Relaxed crystal structures

Na3P (Fm-3m), relaxed in r2SCAN:
{"group": "Fm-3m", "cell": {"a": 6.93}, "sites": [["P", "4a", 0, 0, 0], ["Na", "4b", 0.5, 0.5, 0.5], ["Na", "8c", 0.25, 0.25, 0.25]]}

Na3P (Pmmn), relaxed in r2SCAN:
{"group": "Pmmn", "origin": 2, "cell": {"a": 4.966, "b": 6.638, "c": 5.132}, "sites": [["Na", "2a", 0.25, 0.25, 0.1488], ["Na", "4e", 0.25, 0.5028, 0.7031], ["P", "2b", 0.25, 0.75, 0.2196]]}

Na3P (Fm-3m), relaxed in r2SCANh:
{"group": "Fm-3m", "cell": {"a": 6.908}, "sites": [["P", "4a", 0, 0, 0], ["Na", "4b", 0.5, 0.5, 0.5], ["Na", "8c", 0.25, 0.25, 0.25]]}

Na3P (P63/mmc), relaxed in r2SCANh:
{"group": "P6_3/mmc", "cell": {"a": 4.923, "c": 8.769}, "sites": [["Na", "2b", 0, 0, 0.25], ["Na", "4f", "1/3", "2/3", 0.5805], ["P", "2c", "1/3", "2/3", 0.25]]}

Na3P (P213), no spin, relaxed in r2SCAN:
{"group": "P2_13", "cell": {"a": 6.955}, "sites": [["P", "4a", 0.0098, 0.0098, 0.0098], ["Na", "4a", 0.5309, 0.5309, 0.5309], ["Na", "4a", 0.2622, 0.2622, 0.2622], ["Na", "4a", 0.765, 0.765, 0.765]]}

K3Sb (Fm-3m), relaxed in r2SCANh:
{"group": "Fm-3m", "cell": {"a": 8.441}, "sites": [["Sb", "4a", 0, 0, 0], ["K", "4b", 0.5, 0.5, 0.5], ["K", "8c", 0.25, 0.25, 0.25]]}

Na3P (P213), relaxed in r2SCAN:
{"group": "P2_13", "cell": {"a": 6.953}, "sites": [["P", "4a", 0.01, 0.01, 0.01], ["Na", "4a", 0.531, 0.531, 0.531], ["Na", "4a", 0.2624, 0.2624, 0.2624], ["Na", "4a", 0.7652, 0.7652, 0.7652]]}

Na3As (Fm-3m), relaxed in r2SCANh:
{"group": "Fm-3m", "cell": {"a": 7.067}, "sites": [["As", "4a", 0, 0, 0], ["Na", "4b", 0.5, 0.5, 0.5], ["Na", "8c", 0.25, 0.25, 0.25]]}
